Relaxed structures from a DFT study of AlMe3 adsorbed on Si(100)-(2×1), with one H on each dimer atom

They can include metastable forms and reference structures, such as a clean host or a free molecule. Learned potentials proposed many of the starting structures, and made any amorphous part.

A slab (AlC3H33Si56), relaxed in r2SCAN+rVV10 with the first 32 atoms held:
93
Lattice="10.8715 0 0 0 10.8715 0 0 0 31" pbc="T T F"
H 0.806 0.806 5.006
H 6.239 0.804 5
H 1.912 1.912 5.006
H 7.35 1.914 5
H 3.524 3.524 5.006
H 8.957 3.522 5
H 4.63 4.63 5.006
H 10.068 4.632 5
H 0.804 6.239 5
H 6.242 6.242 5.006
H 7.348 7.348 5.006
H 1.914 7.35 5
H 3.522 8.957 5
H 8.959 8.959 5.006
H 4.632 10.068 5
H 10.066 10.066 5.006
Si 0 0 5.928
Si 5.436 0 5.928
Si 2.718 2.718 5.928
Si 8.154 2.718 5.928
Si 0 5.436 5.928
Si 5.436 5.436 5.928
Si 2.718 8.154 5.928
Si 8.154 8.154 5.928
Si 4.077 1.359 7.287
Si 9.513 1.359 7.287
Si 1.359 4.077 7.287
Si 6.795 4.077 7.287
Si 4.077 6.795 7.287
Si 9.513 6.795 7.287
Si 1.359 9.513 7.287
Si 6.795 9.513 7.287
Si 8.132 0.024 8.644
Si 5.46 2.696 8.644
Si 10.848 2.74 8.644
Si 8.174 5.413 8.643
Si 2.696 5.46 8.644
Si 0.025 8.132 8.643
Si 5.411 8.177 8.644
Si 2.742 10.846 8.642
Si 1.356 1.353 9.914
Si 4.079 4.08 9.918
Si 6.792 6.795 9.919
Si 9.516 9.514 9.917
Si 6.794 1.359 10.085
Si 9.509 4.077 10.081
Si 1.363 6.799 10.085
Si 4.075 9.512 10.086
Si 2.721 2.71 11.221
Si 5.435 5.437 11.243
Si 8.156 8.154 11.226
Si 0.003 10.869 11.24
Si 8.153 2.718 11.487
Si 10.867 5.442 11.473
Si 2.715 8.16 11.496
Si 5.435 10.87 11.484
Si 9.59 1.284 12.727
Si 3.996 1.431 12.723
Si 1.421 3.99 12.697
Si 6.722 4.154 12.733
Si 4.164 6.737 12.74
Si 9.437 6.874 12.719
Si 6.876 9.436 12.717
Si 1.281 9.593 12.745
Si 0.506 2.217 13.946
Si 4.935 3.21 13.946
Si 3.231 4.905 13.881
Si 7.66 5.941 13.948
Si 8.658 10.365 13.943
Si 2.209 0.516 13.958
Si 5.967 7.652 13.955
Si 10.357 8.659 13.95
H 0.13 2.618 15.333
H 5.283 2.846 15.35
H 2.744 5.221 15.276
H 8.05 5.565 15.338
H 5.618 8.049 15.346
H 2.788 8.152 15.261
H 10.708 8.266 15.345
H 8.273 10.742 15.335
H 2.591 0.161 15.354
H 5.535 5.623 16.412
C 2.829 8.084 16.356
H 1.895 8.518 16.726
H 3.645 8.741 16.67
Al 3.077 6.233 16.983
H 0.607 5.496 17.163
C 4.896 5.565 17.3
H 4.916 4.527 17.642
H 1.657 4.197 17.734
C 1.525 5.282 17.718
H 5.401 6.166 18.066
H 1.341 5.593 18.753

A slab (AlC3H33Si56), relaxed in r2SCAN+rVV10 with the first 32 atoms held:
93
Lattice="10.8715 0 0 0 10.8715 0 0 0 31" pbc="T T F"
H 0.806 0.806 5.006
H 6.239 0.804 5
H 1.912 1.912 5.006
H 7.35 1.914 5
H 3.524 3.524 5.006
H 8.957 3.522 5
H 4.63 4.63 5.006
H 10.068 4.632 5
H 0.804 6.239 5
H 6.242 6.242 5.006
H 7.348 7.348 5.006
H 1.914 7.35 5
H 3.522 8.957 5
H 8.959 8.959 5.006
H 4.632 10.068 5
H 10.066 10.066 5.006
Si 0 0 5.928
Si 5.436 0 5.928
Si 2.718 2.718 5.928
Si 8.154 2.718 5.928
Si 0 5.436 5.928
Si 5.436 5.436 5.928
Si 2.718 8.154 5.928
Si 8.154 8.154 5.928
Si 4.077 1.359 7.287
Si 9.513 1.359 7.287
Si 1.359 4.077 7.287
Si 6.795 4.077 7.287
Si 4.077 6.795 7.287
Si 9.513 6.795 7.287
Si 1.359 9.513 7.287
Si 6.795 9.513 7.287
Si 8.131 0.021 8.643
Si 5.458 2.694 8.643
Si 10.85 2.742 8.643
Si 8.179 5.413 8.644
Si 2.693 5.459 8.642
Si 0.024 8.129 8.645
Si 5.414 8.178 8.644
Si 2.742 10.849 8.645
Si 1.361 1.362 9.918
Si 4.07 4.074 9.914
Si 6.798 6.796 9.918
Si 9.513 9.51 9.919
Si 6.795 1.355 10.081
Si 9.517 4.08 10.085
Si 1.359 6.793 10.086
Si 4.077 9.512 10.085
Si 0 0.001 11.228
Si 2.716 2.72 11.24
Si 5.428 5.438 11.221
Si 8.155 8.153 11.242
Si 5.435 0 11.486
Si 8.16 2.713 11.474
Si 0.007 5.432 11.496
Si 2.716 8.153 11.485
Si 9.592 1.283 12.72
Si 4.002 1.436 12.727
Si 1.44 3.999 12.746
Si 6.709 4.139 12.696
Si 4.15 6.713 12.723
Si 9.455 6.881 12.738
Si 6.872 9.44 12.731
Si 1.282 9.593 12.719
Si 2.212 0.504 13.944
Si 4.936 3.223 13.945
Si 7.624 5.949 13.879
Si 5.93 7.653 13.946
Si 8.658 10.376 13.949
Si 0.505 2.203 13.951
Si 3.236 4.927 13.958
Si 10.367 8.683 13.955
H 0.015 5.472 15.243
H 2.589 0.119 15.336
H 0.114 2.553 15.345
H 5.337 2.847 15.333
H 7.941 5.467 15.273
H 5.567 8.002 15.349
H 10.759 8.332 15.348
H 8.281 10.763 15.34
H 2.883 5.31 15.353
C 10.831 5.526 16.337
H 0.583 6.374 16.633
H 8.396 8.183 16.571
H 0.438 4.617 16.713
H 8.292 3.202 16.984
Al 8.976 5.691 16.98
C 8.259 7.471 17.393
C 8.075 4.068 17.618
H 7.193 7.455 17.634
H 6.989 4.173 17.675
H 8.776 7.908 18.255
H 8.422 3.807 18.625

A slab (AlC3H33Si56), relaxed in r2SCAN+rVV10 with the first 32 atoms held:
93
Lattice="10.8715 0 0 0 10.8715 0 0 0 31" pbc="T T F"
H 0.806 0.806 5.006
H 6.239 0.804 5
H 1.912 1.912 5.006
H 7.35 1.914 5
H 3.524 3.524 5.006
H 8.957 3.522 5
H 4.63 4.63 5.006
H 10.068 4.632 5
H 0.804 6.239 5
H 6.242 6.242 5.006
H 7.348 7.348 5.006
H 1.914 7.35 5
H 3.522 8.957 5
H 8.959 8.959 5.006
H 4.632 10.068 5
H 10.066 10.066 5.006
Si 0 0 5.928
Si 5.436 0 5.928
Si 2.718 2.718 5.928
Si 8.154 2.718 5.928
Si 0 5.436 5.928
Si 5.436 5.436 5.928
Si 2.718 8.154 5.928
Si 8.154 8.154 5.928
Si 4.077 1.359 7.287
Si 9.513 1.359 7.287
Si 1.359 4.077 7.287
Si 6.795 4.077 7.287
Si 4.077 6.795 7.287
Si 9.513 6.795 7.287
Si 1.359 9.513 7.287
Si 6.795 9.513 7.287
Si 8.131 0.024 8.643
Si 5.459 2.696 8.645
Si 10.848 2.742 8.643
Si 8.177 5.412 8.644
Si 2.695 5.459 8.645
Si 0.025 8.13 8.644
Si 5.412 8.177 8.642
Si 2.742 10.848 8.644
Si 1.357 1.358 9.916
Si 4.077 4.078 9.92
Si 6.796 6.798 9.916
Si 9.513 9.513 9.916
Si 6.795 1.36 10.084
Si 9.515 4.077 10.084
Si 1.361 6.794 10.087
Si 4.077 9.511 10.084
Si -0.001 0 11.232
Si 2.713 2.719 11.232
Si 5.436 5.442 11.233
Si 8.155 8.155 11.231
Si 8.159 2.716 11.485
Si 0 5.436 11.488
Si 2.719 8.154 11.488
Si 5.44 10.868 11.483
Si 9.592 1.281 12.729
Si 3.99 1.421 12.718
Si 1.432 3.996 12.73
Si 6.733 4.166 12.718
Si 4.159 6.723 12.733
Si 9.435 6.874 12.725
Si 6.875 9.436 12.726
Si 1.281 9.591 12.724
Si 4.917 3.237 13.887
Si 3.214 4.939 13.95
Si 10.364 8.662 13.946
Si 2.207 0.503 13.954
Si 0.505 2.208 13.956
Si 7.652 5.949 13.955
Si 5.948 7.654 13.955
Si 8.661 10.366 13.95
H 2.595 0.106 15.337
H 0.118 2.588 15.346
H 5.365 2.786 15.258
H 2.844 5.305 15.346
H 8.047 5.559 15.338
H 5.57 8.048 15.343
H 10.745 8.281 15.338
H 8.281 10.744 15.343
H 5.301 5.597 16.285
H 2.605 2.926 16.46
H 7.459 2.189 17.111
H 6.271 0.885 17.208
Al 5.074 3.184 17.22
C 5.48 5.108 17.249
C 3.195 2.62 17.331
H 3.078 1.538 17.435
H 6.519 5.318 17.519
C 6.51 1.891 17.566
H 4.842 5.633 17.968
H 2.704 3.083 18.195
H 6.695 1.804 18.643

A slab (AlC3H33Si56), relaxed in r2SCAN+rVV10 with the first 32 atoms held:
93
Lattice="10.8715 0 0 0 10.8715 0 0 0 31" pbc="T T F"
H 0.806 0.806 5.006
H 6.239 0.804 5
H 1.912 1.912 5.006
H 7.35 1.914 5
H 3.524 3.524 5.006
H 8.957 3.522 5
H 4.63 4.63 5.006
H 10.068 4.632 5
H 0.804 6.239 5
H 6.242 6.242 5.006
H 7.348 7.348 5.006
H 1.914 7.35 5
H 3.522 8.957 5
H 8.959 8.959 5.006
H 4.632 10.068 5
H 10.066 10.066 5.006
Si 0 0 5.928
Si 5.436 0 5.928
Si 2.718 2.718 5.928
Si 8.154 2.718 5.928
Si 0 5.436 5.928
Si 5.436 5.436 5.928
Si 2.718 8.154 5.928
Si 8.154 8.154 5.928
Si 4.077 1.359 7.287
Si 9.513 1.359 7.287
Si 1.359 4.077 7.287
Si 6.795 4.077 7.287
Si 4.077 6.795 7.287
Si 9.513 6.795 7.287
Si 1.359 9.513 7.287
Si 6.795 9.513 7.287
Si 8.128 0.026 8.648
Si 5.463 2.691 8.64
Si 10.856 2.721 8.643
Si 8.169 5.434 8.644
Si 2.696 5.458 8.642
Si 0.023 8.131 8.645
Si 5.432 8.17 8.644
Si 2.721 10.856 8.644
Si 4.081 4.073 9.909
Si 9.512 9.514 9.92
Si 1.329 1.33 9.966
Si 9.509 4.073 10.036
Si 6.824 6.826 9.966
Si 4.08 9.516 10.038
Si 6.793 1.361 10.091
Si 1.36 6.795 10.08
Si 2.72 2.711 11.226
Si 5.443 5.435 11.226
Si 8.192 8.205 11.31
Si 10.82 10.834 11.31
Si 10.86 5.405 11.441
Si 2.748 8.166 11.443
Si 8.17 2.743 11.457
Si 5.411 10.855 11.458
Si 4.001 1.429 12.717
Si 1.437 4.001 12.7
Si 6.724 4.153 12.717
Si 4.153 6.717 12.701
Si 9.465 6.827 12.727
Si 1.324 9.561 12.73
Si 9.541 1.311 12.754
Si 6.845 9.485 12.756
Si 2.207 0.516 13.947
Si 0.501 2.228 13.929
Si 4.928 3.226 13.928
Si 3.228 4.926 13.919
Si 7.639 5.946 13.946
Si 5.927 7.653 13.929
Si 0.174 7.977 14.034
Si 8.033 0.123 14.129
H 6.976 1.18 14.331
H 1.209 6.947 14.352
H 2.58 0.153 15.349
H 0.159 2.648 15.32
H 5.285 2.869 15.333
H 2.864 5.29 15.321
H 8.003 5.573 15.348
H 5.508 7.994 15.321
C 10.416 8.591 15.72
H 9.342 8.385 15.796
H 10.658 9.654 15.831
H 0.032 8.061 16.54
Al 8.602 10.431 16.468
H 10.752 0.954 16.939
H 7.179 8.304 16.95
C 9.812 0.742 17.451
C 7.406 9.242 17.459
H 9.333 1.711 17.627
H 6.445 9.736 17.637
H 10.051 0.319 18.431
H 7.828 8.999 18.439
